Relaxed point defects in K2Mg2PAs (Pmna)

Each is one defect in a periodic cell, named by the atoms that it adds and removes. Nearby atoms may have rearranged, and its site needn't be the most stable one. Unless it was free, the lattice is the bulk crystal's, which may come from another functional.

As in place of one K atom (As9K15Mg16P8, charge -4), relaxed in r2SCAN:
48
Lattice="6.3598 -7.6693 0 -6.3598 -7.6693 0 0 0 -12.7149" pbc="T T T"
P 0.001 -14.029 -11.436
As -3.134 -9.198 -11.157
As 3.146 -9.192 -11.155
P 0 -6.287 -11.209
K -3.122 -4.963 -11.143
K 3.14 -4.967 -11.137
K 0.003 -2.601 -10.951
K -0.003 -10.854 -10.553
Mg -1.565 -7.668 -9.556
Mg 1.559 -7.67 -9.558
Mg -4.963 -7.079 -9.336
Mg 4.951 -7.103 -9.343
P -2.905 -6.221 -7.987
P 2.899 -6.231 -7.99
K 0.006 -4.96 -7.988
As -0.016 -12.838 -7.909
K -2.973 -10.535 -7.934
K 2.984 -10.526 -7.933
As -0.002 -8.997 -7.938
As 0.005 -1.399 -7.946
Mg 4.917 -7.152 -6.547
Mg -4.925 -7.134 -6.549
Mg -1.603 -7.646 -6.377
Mg 1.599 -7.647 -6.378
K -0.002 -10.71 -5.26
K 0.004 -2.566 -4.937
P -3.149 -9.054 -4.774
P 3.167 -9.044 -4.781
K -3.171 -4.882 -4.802
K 3.188 -4.887 -4.808
As 0.001 -6.142 -4.721
As 0.004 -13.909 -4.426
Mg -4.753 -7.782 -3.151
Mg -1.56 -7.756 -3.219
Mg 1.571 -7.753 -3.222
Mg 4.765 -7.781 -3.149
P 0.007 -9.14 -1.653
K -3.146 -10.47 -1.641
K 3.144 -10.468 -1.642
As -3.141 -6.276 -1.578
As 3.148 -6.274 -1.578
K 0.007 -4.974 -1.559
P 0.004 -1.627 -1.611
K 0.01 -12.525 -1.52
Mg -4.781 -7.798 -0.033
Mg -1.524 -7.795 -0.002
Mg 1.532 -7.793 -0.001
Mg 4.79 -7.798 -0.037

As in place of one K atom (As9K15Mg16P8, charge +1, atomic moments summing to 0.5 μB), loosely relaxed in r2SCAN:
48
Lattice="6.3598 -7.6693 0 -6.3598 -7.6693 0 0 0 -12.7149" pbc="T T T"
As 3.193 -9.192 -11.17
P 0.044 -6.215 -11.153
K -3.472 -4.817 -11.164
K -0.014 -2.829 -11.179
P 0.09 -14.223 -11.127
K 3.385 -4.997 -11.123
As -3.018 -9.21 -11.037
As -0.763 -9.993 -10.327
Mg 1.615 -7.685 -9.662
Mg 4.794 -7.805 -9.559
Mg -1.599 -7.363 -9.578
Mg -4.746 -7.734 -9.46
K -0.021 -12.641 -8.148
As -0.108 -9.176 -8.067
K 3.187 -10.478 -7.964
P 3.197 -6.355 -8.02
P -3.212 -6.234 -7.974
K 0.074 -4.906 -7.997
As 0.035 -1.544 -7.915
K -3.217 -10.547 -7.845
Mg -4.759 -7.671 -6.353
Mg 4.775 -7.688 -6.379
Mg -1.705 -7.63 -6.387
Mg 1.731 -7.602 -6.355
As 0.008 -6.23 -4.889
As 0.006 -13.836 -4.808
P -3.168 -9.059 -4.795
P 3.186 -9.066 -4.801
K -3.186 -4.865 -4.798
K 3.225 -4.884 -4.766
K 0.003 -10.409 -4.737
K 0.005 -2.758 -4.75
Mg -4.763 -7.663 -3.219
Mg -1.575 -7.685 -3.219
Mg 1.612 -7.678 -3.204
Mg 4.802 -7.653 -3.197
K -3.122 -10.416 -1.666
K 3.176 -10.422 -1.66
P 0.012 -9.033 -1.678
P 0.048 -1.455 -1.658
As -3.156 -6.223 -1.575
As 3.214 -6.221 -1.584
K 0.047 -4.914 -1.579
K 0.001 -12.422 -1.299
Mg -4.811 -7.679 -0.135
Mg 1.569 -7.762 -0.018
Mg 4.819 -7.773 -0.043
Mg -1.449 -7.665 -0.03

As in place of one K atom (As9K15Mg16P8, charge -1, atomic moments summing to 0.5 μB), relaxed in r2SCAN:
48
Lattice="6.3598 -7.6693 0 -6.3598 -7.6693 0 0 0 -12.7149" pbc="T T T"
P 0.043 -14.016 -11.246
P 0.033 -6.247 -11.181
As 3.213 -9.154 -11.142
As -3.135 -9.146 -11.131
K -3.164 -4.95 -11.149
K 3.25 -4.941 -11.098
K 0.036 -2.751 -11.119
K -0.022 -10.699 -10.683
Mg 1.605 -7.653 -9.643
Mg -1.566 -7.593 -9.561
Mg -4.791 -7.56 -9.513
Mg 4.89 -7.578 -9.492
P 3.07 -6.256 -7.97
P -3.148 -6.229 -7.988
K -0.01 -4.944 -7.99
K 3.063 -10.483 -7.936
K -3.093 -10.355 -7.921
As 0.076 -8.902 -7.936
As 0.027 -1.542 -7.947
As -1.145 -12.973 -7.807
Mg 4.841 -7.658 -6.398
Mg -4.763 -7.555 -6.423
Mg -1.607 -7.565 -6.369
Mg 1.632 -7.618 -6.286
K -0.044 -10.508 -5.052
K 3.26 -4.853 -4.861
P -3.145 -9.005 -4.795
P 3.214 -9.026 -4.783
K -3.175 -4.861 -4.796
K 0.056 -2.695 -4.788
As 0.04 -13.873 -4.693
As 0.027 -6.116 -4.741
Mg -4.722 -7.697 -3.178
Mg -1.548 -7.679 -3.202
Mg 1.609 -7.677 -3.187
Mg 4.801 -7.681 -3.178
K -3.131 -10.413 -1.641
K 3.191 -10.408 -1.64
P 0.029 -9.087 -1.647
As -3.138 -6.207 -1.585
As 3.205 -6.202 -1.583
K 0.035 -4.892 -1.559
P 0.034 -1.456 -1.637
K 0.038 -12.529 -1.544
Mg -4.759 -7.721 -0.035
Mg -1.507 -7.722 -0.009
Mg 1.573 -7.72 -0.024
Mg 4.835 -7.71 -0.031

As in place of one K atom (As9K15Mg16P8, charge -3, atomic moments summing to 0.5 μB), relaxed in r2SCAN:
48
Lattice="6.3598 -7.6693 0 -6.3598 -7.6693 0 0 0 -12.7149" pbc="T T T"
Mg -1.533 -7.764 -12.709
Mg 1.538 -7.76 -12.712
P -0.004 -14.04 -11.416
P -0.002 -6.249 -11.192
As -3.157 -9.154 -11.117
As 3.166 -9.153 -11.119
K -3.195 -4.954 -11.143
K 3.209 -4.957 -11.142
K 0.004 -2.688 -11.015
K -0.005 -10.79 -10.568
Mg -1.592 -7.603 -9.56
Mg 1.583 -7.604 -9.566
Mg -4.948 -7.275 -9.402
Mg 4.914 -7.324 -9.43
P -3.047 -6.186 -7.967
P 3.04 -6.189 -7.985
K 0.005 -4.957 -7.982
As -0.034 -12.901 -7.946
K -3 -10.462 -7.932
K 2.999 -10.463 -7.931
As 0.001 -8.893 -7.94
As 0.005 -1.497 -7.948
Mg -4.883 -7.344 -6.476
Mg 4.914 -7.306 -6.503
Mg -1.62 -7.589 -6.358
Mg 1.632 -7.59 -6.363
K -0.002 -10.656 -5.25
K -0.003 -2.63 -4.883
P -3.167 -9.028 -4.8
P 3.181 -9.022 -4.804
K -3.205 -4.88 -4.788
K 3.229 -4.884 -4.803
As 0.004 -6.12 -4.729
As 0.015 -13.92 -4.47
Mg 4.776 -7.771 -3.153
Mg -1.566 -7.734 -3.215
Mg 1.577 -7.733 -3.219
Mg -4.762 -7.774 -3.143
K -3.146 -10.456 -1.631
K 3.146 -10.453 -1.634
P 0.006 -9.12 -1.642
As -3.148 -6.268 -1.578
As 3.157 -6.267 -1.583
K 0.008 -4.965 -1.561
P 0.004 -1.622 -1.615
K 0.01 -12.532 -1.534
Mg 4.801 -7.789 -0.052
Mg -4.795 -7.789 -0.041

As in place of one Mg atom (As9K16Mg15P8, charge +1), relaxed in r2SCAN:
48
Lattice="6.3598 -7.6693 0 -6.3598 -7.6693 0 0 0 -12.7149" pbc="T T T"
Mg -1.524 -7.677 -12.712
K 0.029 -10.459 -11.157
As 3.186 -9.169 -11.154
P 0.008 -13.986 -11.129
As -3.15 -9.177 -11.114
P -0.002 -6.287 -11.118
K -3.169 -4.959 -11.095
K 3.161 -4.958 -11.091
K 0.003 -2.792 -11.147
Mg -4.753 -7.69 -9.497
Mg 1.59 -7.68 -9.54
Mg 4.748 -7.728 -9.517
Mg -1.563 -7.642 -9.513
K 0.006 -12.613 -7.963
P -3.184 -6.284 -7.967
P 3.187 -6.3 -7.98
K 0.011 -4.947 -7.969
K -3.173 -10.48 -7.893
K 3.169 -10.472 -7.914
As -0.001 -9.159 -7.941
As 0.008 -1.495 -7.939
Mg -4.735 -7.669 -6.361
Mg -1.623 -7.669 -6.359
Mg 1.625 -7.67 -6.358
Mg 4.742 -7.668 -6.362
As 0.004 -13.841 -4.786
K 0.005 -10.394 -4.751
P -3.184 -9.056 -4.754
As -0.012 -6.178 -4.77
K -3.174 -4.864 -4.828
K 3.172 -4.867 -4.806
K -0.005 -2.725 -4.761
P 3.188 -9.039 -4.743
Mg -4.766 -7.655 -3.228
Mg -1.57 -7.706 -3.202
Mg 1.587 -7.66 -3.182
Mg 4.742 -7.612 -3.207
K 0 -12.547 -1.577
K -3.186 -10.378 -1.617
K 3.155 -10.385 -1.629
P 0 -9.055 -1.602
As -3.175 -6.18 -1.584
As 3.176 -6.167 -1.569
K 0.021 -4.883 -1.558
P -0.008 -1.356 -1.61
As -4.84 -7.679 -0.003
Mg 1.556 -7.67 -0.002
Mg 4.747 -7.669 -0.01

K in place of one P atom (As8K17Mg16P7, charge +2), relaxed in r2SCAN:
48
Lattice="6.3598 -7.6693 0 -6.3598 -7.6693 0 0 0 -12.7149" pbc="T T T"
K -0.002 -12.83 -11.744
K -0.001 -9.929 -11.09
As -3.148 -9.22 -11.129
As 3.148 -9.213 -11.13
P -0.004 -6.336 -11.102
K -0.004 -2.831 -11.118
K -2.871 -4.897 -11.038
K 2.868 -4.902 -11.039
Mg -4.75 -7.828 -9.494
Mg 4.745 -7.828 -9.49
Mg -1.616 -7.643 -9.488
Mg 1.611 -7.642 -9.488
P -3.242 -6.296 -7.995
P 3.234 -6.298 -7.994
K -3.142 -10.498 -7.878
K 3.133 -10.497 -7.875
As 0 -9.121 -7.92
K 0.002 -4.959 -7.93
As -0.001 -1.575 -7.919
K 0.001 -12.603 -7.781
Mg -4.743 -7.719 -6.363
Mg 4.739 -7.719 -6.362
Mg -1.636 -7.652 -6.345
Mg 1.633 -7.652 -6.344
As -0.002 -13.909 -4.822
K -0.005 -10.302 -4.812
As -0.003 -6.174 -4.761
K -3.18 -4.892 -4.817
K 3.183 -4.891 -4.817
K -0.006 -2.76 -4.753
P 3.165 -9.051 -4.745
P -3.165 -9.049 -4.745
Mg -4.783 -7.702 -3.203
Mg -1.608 -7.652 -3.176
Mg 1.605 -7.652 -3.178
Mg 4.78 -7.702 -3.205
K 0.002 -12.363 -2.123
K -3.128 -10.46 -1.677
K 3.119 -10.458 -1.679
P 0.001 -8.997 -1.593
K 0 -4.893 -1.574
P -0.002 -1.499 -1.635
As -3.312 -6.182 -1.492
As 3.305 -6.182 -1.495
Mg -4.723 -7.96 -0.088
Mg 4.717 -7.959 -0.093
Mg -1.587 -7.632 -0.017
Mg 1.582 -7.63 -0.016

K in place of one P atom (As8K17Mg16P7, charge +4), relaxed in r2SCAN:
48
Lattice="6.3598 -7.6693 0 -6.3598 -7.6693 0 0 0 -12.7149" pbc="T T T"
K -0.001 -13.441 -11.591
K -0.002 -10.084 -11.147
As -3.177 -9.156 -11.137
As 3.176 -9.151 -11.137
P -0.004 -6.278 -11.105
K -2.844 -4.831 -11.058
K 2.844 -4.834 -11.058
K -0.004 -2.831 -11.145
Mg -1.554 -7.601 -9.507
Mg 1.55 -7.601 -9.507
Mg -4.511 -7.986 -9.281
Mg 4.508 -7.984 -9.28
P -3.237 -6.256 -8.01
P 3.228 -6.258 -8.009
As -0.001 -1.489 -7.961
As -0.001 -9.112 -7.945
K 0 -4.908 -7.926
K 0 -12.558 -7.751
K -3.073 -10.558 -7.783
K 3.064 -10.557 -7.783
Mg -4.738 -7.638 -6.315
Mg -1.619 -7.642 -6.345
Mg 1.615 -7.644 -6.343
Mg 4.734 -7.638 -6.315
As -0.003 -13.835 -4.814
K -0.004 -10.287 -4.804
P -3.181 -9.01 -4.754
P 3.18 -9.011 -4.754
As -0.003 -6.152 -4.769
K -3.147 -4.86 -4.805
K 3.149 -4.86 -4.806
K -0.005 -2.733 -4.749
Mg -4.785 -7.633 -3.246
Mg -1.598 -7.639 -3.186
Mg 1.596 -7.637 -3.186
Mg 4.781 -7.634 -3.246
K 0.001 -12.343 -2.049
K -3.038 -10.519 -1.775
K 3.027 -10.517 -1.774
P 0 -8.979 -1.59
K 0.001 -4.848 -1.599
P 0 -1.438 -1.62
As -3.314 -6.155 -1.481
As 3.306 -6.157 -1.483
Mg -4.514 -8.101 -0.311
Mg 4.51 -8.099 -0.313
Mg -1.538 -7.581 -0.013
Mg 1.534 -7.581 -0.013

K in place of one P atom (As8K17Mg16P7, charge -2, atomic moments summing to 0.9 μB), loosely relaxed in r2SCAN:
48
Lattice="6.3598 -7.6693 0 -6.3598 -7.6693 0 0 0 -12.7149" pbc="T T T"
K -0.262 -12.608 -11.383
As -3.175 -9.165 -11.167
As 3.215 -9.124 -11.154
K 0.055 -9.806 -11.11
P -0.009 -6.348 -11.113
K -2.95 -4.911 -11.101
K 2.823 -4.881 -11.055
K -0.012 -2.691 -11.139
Mg 4.89 -7.551 -9.56
Mg -4.924 -7.526 -9.592
Mg -1.678 -7.66 -9.492
Mg 1.679 -7.643 -9.478
K -3.152 -10.49 -7.997
K 3.144 -10.506 -8.016
As 0.005 -9.12 -7.918
P -3.165 -6.33 -7.879
P 3.159 -6.309 -7.865
K -0.01 -5.038 -7.928
As -0.003 -1.682 -7.876
K 0.018 -12.559 -7.738
Mg -4.736 -7.804 -6.397
Mg 4.74 -7.798 -6.392
Mg -1.612 -7.697 -6.332
Mg 1.62 -7.693 -6.325
As 0.007 -13.982 -4.802
K 0.005 -10.383 -4.77
P -3.136 -9.149 -4.765
P 3.154 -9.136 -4.754
As 0.009 -6.239 -4.766
K -3.167 -4.945 -4.822
K 3.194 -4.941 -4.817
K 0.003 -2.868 -4.777
Mg -4.769 -7.817 -3.192
Mg 4.791 -7.808 -3.188
Mg -1.579 -7.704 -3.205
Mg 1.606 -7.691 -3.196
K 0.056 -12.522 -1.931
As -3.18 -6.225 -1.665
P 0.002 -1.631 -1.741
K 3.166 -10.453 -1.567
K -3.178 -10.426 -1.588
P 0.019 -9.049 -1.611
As 3.216 -6.188 -1.635
K -0.001 -4.95 -1.621
Mg -1.623 -7.657 -0.056
Mg 4.928 -7.687 -0.041
Mg -4.924 -7.618 -0.011
Mg 1.645 -7.636 -0.049

K in place of one P atom (As8K17Mg16P7, charge -4), loosely relaxed in r2SCAN:
48
Lattice="6.3598 -7.6693 0 -6.3598 -7.6693 0 0 0 -12.7149" pbc="T T T"
Mg -4.922 -7.566 -12.62
Mg 4.915 -7.576 -12.627
K -0.046 -12.524 -11.384
As -3.129 -9.217 -11.181
As 3.147 -9.214 -11.176
K 0.015 -9.768 -11.071
P -0.001 -6.361 -11.114
K -2.883 -4.87 -11.105
K 2.856 -4.854 -11.097
K -0.01 -2.658 -11.118
Mg -4.916 -7.407 -9.679
Mg 4.904 -7.405 -9.685
Mg -1.713 -7.648 -9.492
Mg 1.719 -7.642 -9.492
K -3.138 -10.503 -8.051
K 3.133 -10.503 -8.055
As -0.001 -9.102 -7.901
K 0 -5.061 -7.927
As 0 -1.67 -7.903
P -3.133 -6.335 -7.819
P 3.122 -6.323 -7.81
K 0.009 -12.559 -7.743
Mg -4.73 -7.83 -6.42
Mg 4.728 -7.823 -6.425
Mg -1.606 -7.704 -6.311
Mg 1.602 -7.702 -6.309
As -0.002 -14.016 -4.803
K -0.005 -10.419 -4.762
P -3.142 -9.181 -4.761
P 3.143 -9.176 -4.761
As -0.002 -6.235 -4.752
K -3.172 -4.965 -4.82
K 3.173 -4.963 -4.818
K -0.007 -2.871 -4.789
Mg -4.777 -7.842 -3.171
Mg 4.774 -7.837 -3.17
Mg -1.586 -7.715 -3.204
Mg 1.584 -7.712 -3.206
K 0.015 -12.539 -1.919
As -3.179 -6.232 -1.686
As 3.173 -6.218 -1.687
P -0.002 -1.635 -1.737
K -3.167 -10.451 -1.55
P 0.002 -9.062 -1.63
K -0.002 -4.964 -1.614
K 3.156 -10.455 -1.549
Mg -1.645 -7.667 -0.054
Mg 1.654 -7.662 -0.049

K in place of one P atom (As8K17Mg16P7, charge +3, atomic moments summing to 0.4 μB), relaxed in r2SCAN:
48
Lattice="6.3598 -7.6693 0 -6.3598 -7.6693 0 0 0 -12.7149" pbc="T T T"
K -0.005 -13.007 -11.813
K -0.001 -9.99 -11.101
As -3.16 -9.195 -11.124
As 3.16 -9.189 -11.125
P -0.004 -6.313 -11.098
K -0.005 -2.834 -11.121
K -2.859 -4.869 -11.032
K 2.855 -4.873 -11.033
Mg -1.592 -7.624 -9.489
Mg 1.587 -7.624 -9.489
Mg -4.659 -7.889 -9.404
Mg 4.654 -7.89 -9.399
P -3.243 -6.283 -7.999
P 3.234 -6.284 -7.997
As -0.001 -9.115 -7.929
K 0.001 -4.939 -7.916
As -0.001 -1.551 -7.935
K 0.001 -12.594 -7.775
K -3.115 -10.519 -7.837
K 3.105 -10.519 -7.835
Mg -4.741 -7.696 -6.341
Mg 4.737 -7.696 -6.341
Mg -1.63 -7.649 -6.339
Mg 1.626 -7.65 -6.338
As -0.003 -13.888 -4.825
K -0.005 -10.293 -4.824
As -0.003 -6.168 -4.757
K -3.164 -4.882 -4.814
K 3.167 -4.88 -4.814
K -0.005 -2.754 -4.752
P -3.171 -9.039 -4.742
P 3.171 -9.04 -4.742
Mg -4.784 -7.675 -3.221
Mg -1.603 -7.652 -3.177
Mg 1.601 -7.651 -3.178
Mg 4.781 -7.675 -3.222
K 0.003 -12.319 -2.152
K -3.091 -10.486 -1.712
K 3.081 -10.486 -1.712
P 0 -8.991 -1.583
K 0 -4.874 -1.584
P 0 -1.473 -1.619
As -3.327 -6.169 -1.475
As 3.319 -6.169 -1.477
Mg -4.624 -8.034 -0.181
Mg 4.619 -8.033 -0.187
Mg -1.566 -7.61 -0.009
Mg 1.562 -7.609 -0.009

K in place of one P atom (As8K17Mg16P7, charge +1, atomic moments summing to 0.4 μB), loosely relaxed in r2SCAN:
48
Lattice="6.3598 -7.6693 0 -6.3598 -7.6693 0 0 0 -12.7149" pbc="T T T"
K -0.012 -12.757 -11.747
K -0.001 -9.91 -11.055
As -3.196 -9.165 -11.126
As 3.195 -9.159 -11.128
P -0.005 -6.34 -11.103
K -0.006 -2.807 -11.105
K -2.907 -4.904 -11.035
K 2.897 -4.906 -11.033
Mg -4.815 -7.689 -9.498
Mg 4.812 -7.69 -9.496
Mg -1.634 -7.635 -9.475
Mg 1.63 -7.634 -9.477
K -3.158 -10.473 -7.912
K 3.149 -10.472 -7.91
As -0.001 -9.11 -7.917
P -3.2 -6.281 -7.943
P 3.194 -6.281 -7.943
K 0.003 -4.966 -7.923
As 0 -1.569 -7.923
K 0.002 -12.558 -7.736
Mg -4.735 -7.727 -6.369
Mg 4.732 -7.726 -6.37
Mg -1.623 -7.654 -6.333
Mg 1.621 -7.654 -6.333
As -0.003 -13.935 -4.815
K -0.005 -10.315 -4.801
P -3.151 -9.075 -4.757
P 3.152 -9.076 -4.758
K -3.182 -4.905 -4.803
K 3.186 -4.903 -4.804
K -0.006 -2.807 -4.808
As -0.002 -6.195 -4.744
Mg -4.79 -7.767 -3.213
Mg 4.787 -7.766 -3.214
Mg -1.611 -7.672 -3.171
Mg 1.609 -7.67 -3.173
K 0.003 -12.43 -2.093
K -3.154 -10.461 -1.651
K 3.143 -10.461 -1.656
P -0.002 -1.631 -1.745
P 0.001 -9.024 -1.579
K 0.002 -4.937 -1.583
As -3.306 -6.207 -1.528
As 3.3 -6.204 -1.528
Mg -4.853 -7.923 -0.114
Mg 4.846 -7.925 -0.119
Mg -1.615 -7.645 -0.016
Mg 1.61 -7.644 -0.016

K in place of one P atom (As8K17Mg16P7, charge -1, atomic moments summing to 1.3 μB), loosely relaxed in r2SCAN:
48
Lattice="6.3598 -7.6693 0 -6.3598 -7.6693 0 0 0 -12.7149" pbc="T T T"
Mg -4.872 -7.72 -12.698
K -0.152 -12.66 -11.43
As -3.144 -9.216 -11.163
As 3.169 -9.191 -11.16
K 0.03 -9.838 -11.097
P -0.008 -6.351 -11.112
K -2.943 -4.919 -11.075
K 2.863 -4.907 -11.058
K -0.013 -2.756 -11.14
Mg -4.853 -7.64 -9.619
Mg 4.837 -7.649 -9.6
Mg -1.657 -7.664 -9.49
Mg 1.656 -7.657 -9.485
K -3.133 -10.495 -7.987
K 3.123 -10.505 -8.001
As 0.003 -9.111 -7.9
P -3.184 -6.327 -7.915
P 3.179 -6.315 -7.909
K -0.004 -5.008 -7.938
As -0.001 -1.614 -7.916
K 0.018 -12.593 -7.777
Mg -4.732 -7.775 -6.392
Mg 4.737 -7.769 -6.39
Mg -1.619 -7.678 -6.339
Mg 1.622 -7.675 -6.334
As 0.004 -13.958 -4.804
K 0 -10.363 -4.78
P -3.149 -9.116 -4.757
P 3.161 -9.108 -4.752
As 0.003 -6.198 -4.766
K -3.175 -4.926 -4.825
K 3.193 -4.922 -4.819
K -0.001 -2.804 -4.763
Mg -4.771 -7.777 -3.183
Mg 4.783 -7.768 -3.178
Mg -1.59 -7.68 -3.196
Mg 1.602 -7.672 -3.192
K 0.032 -12.503 -1.954
P 0.002 -1.555 -1.676
K -3.167 -10.427 -1.603
K 3.159 -10.435 -1.592
P 0.01 -9.035 -1.62
As -3.21 -6.208 -1.614
As 3.223 -6.187 -1.603
K 0.002 -4.922 -1.601
Mg -1.614 -7.658 -0.045
Mg 4.864 -7.743 0.001
Mg 1.622 -7.645 -0.043

K in place of one P atom (As8K17Mg16P7, charge -3, atomic moments summing to 0.5 μB), loosely relaxed in r2SCAN:
48
Lattice="6.3598 -7.6693 0 -6.3598 -7.6693 0 0 0 -12.7149" pbc="T T T"
Mg -4.905 -7.556 -12.656
Mg 4.898 -7.62 -12.665
K -0.097 -12.554 -11.402
As -3.161 -9.209 -11.179
As 3.148 -9.226 -11.179
K -0.001 -9.785 -11.075
P -0.002 -6.372 -11.116
K -2.875 -4.877 -11.104
K 2.857 -4.897 -11.09
K -0.004 -2.66 -11.128
Mg 4.888 -7.472 -9.646
Mg -4.895 -7.408 -9.646
Mg -1.701 -7.657 -9.487
Mg 1.696 -7.667 -9.489
K -3.154 -10.495 -8.029
K 3.14 -10.514 -8.035
As -0.002 -9.118 -7.901
P 3.135 -6.322 -7.851
K 0.003 -5.049 -7.93
As 0.002 -1.654 -7.899
P -3.129 -6.327 -7.831
K 0.001 -12.559 -7.74
Mg -4.729 -7.809 -6.407
Mg 4.735 -7.804 -6.415
Mg -1.605 -7.703 -6.313
Mg 1.612 -7.699 -6.321
As 0.001 -13.994 -4.798
K 0 -10.402 -4.768
P -3.147 -9.165 -4.758
P 3.152 -9.151 -4.758
As 0.009 -6.242 -4.755
K -3.167 -4.955 -4.821
K 3.181 -4.957 -4.821
K -0.006 -2.86 -4.778
Mg -4.774 -7.824 -3.171
Mg 4.781 -7.819 -3.169
Mg -1.585 -7.712 -3.206
Mg 1.592 -7.707 -3.201
K 0.021 -12.539 -1.921
As -3.165 -6.218 -1.682
As 3.178 -6.205 -1.66
P -0.002 -1.613 -1.715
K 3.177 -10.456 -1.575
K -3.195 -10.434 -1.571
P 0.001 -9.075 -1.62
K 0.002 -4.955 -1.619
Mg -1.642 -7.669 -0.054
Mg 1.64 -7.677 -0.052

K in place of one As atom (As7K17Mg16P8, charge +2), loosely relaxed in r2SCAN:
48
Lattice="6.3598 -7.6693 0 -6.3598 -7.6693 0 0 0 -12.7149" pbc="T T T"
Mg -4.786 -7.68 -12.703
Mg 4.785 -7.681 -12.703
K -0.012 -10.654 -11.754
K 0 -2.784 -11.154
P -0.002 -14.008 -11.087
P -0.001 -6.182 -11.124
K -3.237 -4.889 -11.142
K 3.25 -4.884 -11.148
As -3.038 -9.165 -11.05
As 3.038 -9.167 -11.046
Mg -1.655 -7.401 -9.591
Mg 1.666 -7.383 -9.607
Mg -4.739 -7.719 -9.541
Mg 4.744 -7.723 -9.54
K 0.067 -10.203 -8.67
K -0.006 -13.104 -7.9
K -3.437 -10.524 -7.85
P -3.214 -6.234 -7.942
P 3.21 -6.245 -7.939
K 0.01 -4.899 -7.941
As 0.007 -1.452 -7.919
K 3.468 -10.537 -7.844
Mg -4.706 -7.71 -6.308
Mg 4.711 -7.715 -6.308
Mg -1.618 -7.541 -6.335
Mg 1.623 -7.538 -6.324
As -0.002 -13.905 -4.767
P 3.115 -9.054 -4.787
P -3.11 -9.049 -4.785
As 0 -6.098 -4.774
K -3.214 -4.856 -4.742
K 3.221 -4.856 -4.739
K 0.001 -2.716 -4.701
K -0.004 -10.401 -4.552
Mg -4.755 -7.693 -3.163
Mg 4.755 -7.693 -3.162
Mg -1.585 -7.613 -3.184
Mg 1.586 -7.616 -3.184
K 0.002 -12.667 -1.665
K -3.18 -10.377 -1.63
K 3.171 -10.38 -1.629
P 0.001 -8.988 -1.635
As -3.198 -6.182 -1.559
As 3.195 -6.184 -1.559
K 0.002 -4.84 -1.57
P 0.001 -1.39 -1.573
Mg -1.546 -7.627 -0.014
Mg 1.544 -7.63 -0.015

K in place of one As atom (As7K17Mg16P8, charge +4), relaxed in r2SCAN:
48
Lattice="6.3598 -7.6693 0 -6.3598 -7.6693 0 0 0 -12.7149" pbc="T T T"
K -0.005 -10.685 -11.702
K -3.324 -4.835 -11.235
K 3.338 -4.828 -11.24
K 0 -2.826 -11.166
P -0.002 -14.039 -11.089
P 0.001 -6.238 -11.097
As -3.029 -9.191 -11.033
As 3.033 -9.192 -11.031
Mg -1.856 -7.258 -9.798
Mg 1.867 -7.244 -9.809
Mg -4.789 -7.771 -9.54
Mg 4.793 -7.774 -9.538
K 0.05 -9.647 -8.543
K -0.001 -12.971 -7.958
K 0.01 -4.903 -7.961
K -3.477 -10.591 -7.865
K 3.497 -10.599 -7.858
P -3.193 -6.292 -7.943
P 3.193 -6.294 -7.944
As 0.004 -1.507 -7.922
Mg -4.775 -7.752 -6.324
Mg 4.778 -7.753 -6.325
Mg -1.85 -7.386 -6.138
Mg 1.856 -7.382 -6.13
As -0.001 -13.9 -4.788
P -3.116 -9.081 -4.801
P 3.122 -9.083 -4.801
As -0.002 -6.195 -4.823
K -3.284 -4.798 -4.659
K 3.293 -4.796 -4.658
K 0.001 -2.771 -4.691
K -0.002 -10.431 -4.512
Mg -4.766 -7.698 -3.163
Mg 4.766 -7.699 -3.162
Mg -1.59 -7.691 -3.137
Mg 1.591 -7.691 -3.137
K 0.003 -12.679 -1.655
K -3.211 -10.407 -1.62
K 3.204 -10.409 -1.62
P 0.002 -9.056 -1.627
As -3.18 -6.218 -1.566
As 3.177 -6.219 -1.566
K 0.003 -4.868 -1.563
P 0.001 -1.407 -1.587
Mg 1.543 -7.694 -0.05
Mg -4.796 -7.696 -0.001
Mg -1.543 -7.692 -0.049
Mg 4.796 -7.696 -0.001

K in place of one As atom (As7K17Mg16P8, charge -2, atomic moments summing to 0.9 μB), loosely relaxed in r2SCAN:
48
Lattice="6.3598 -7.6693 0 -6.3598 -7.6693 0 0 0 -12.7149" pbc="T T T"
Mg -1.551 -7.511 -12.704
Mg 1.55 -7.517 -12.699
K -0.02 -10.476 -11.469
As -3.165 -9.111 -11.226
As 3.161 -9.131 -11.221
P 0 -6.057 -11.202
K 0.004 -2.705 -11.202
P -0.003 -13.991 -11.118
K -3.195 -4.916 -11.041
K 3.215 -4.901 -11.021
Mg -4.681 -7.698 -9.59
Mg 4.676 -7.711 -9.588
Mg -1.442 -7.745 -9.516
Mg 1.451 -7.735 -9.524
K -0.027 -13.257 -7.981
K 0.091 -10.429 -7.965
P -3.173 -6.291 -7.966
P 3.153 -6.318 -7.959
K 0.016 -5.023 -7.976
K -3.422 -10.503 -7.927
K 3.471 -10.518 -7.923
As 0.006 -1.429 -7.931
Mg -1.469 -7.762 -6.39
Mg 1.477 -7.761 -6.38
Mg -4.641 -7.679 -6.31
Mg 4.639 -7.69 -6.307
K -3.196 -4.831 -4.864
K 3.207 -4.824 -4.87
As -0.003 -13.858 -4.779
P -3.176 -9.003 -4.67
P 3.182 -9.016 -4.664
As 0.006 -5.957 -4.699
K 0.002 -2.615 -4.692
K -0.011 -10.406 -4.451
Mg -4.769 -7.621 -3.156
Mg 4.77 -7.623 -3.151
Mg -1.583 -7.513 -3.198
Mg 1.587 -7.516 -3.195
K 0.002 -12.566 -1.567
K -3.172 -10.316 -1.628
K 3.164 -10.318 -1.627
P 0.001 -8.901 -1.604
As -3.215 -6.075 -1.573
As 3.213 -6.08 -1.567
K 0.004 -4.728 -1.563
P 0.001 -1.318 -1.605
Mg -4.804 -7.638 -0.025
Mg 4.802 -7.646 -0.023
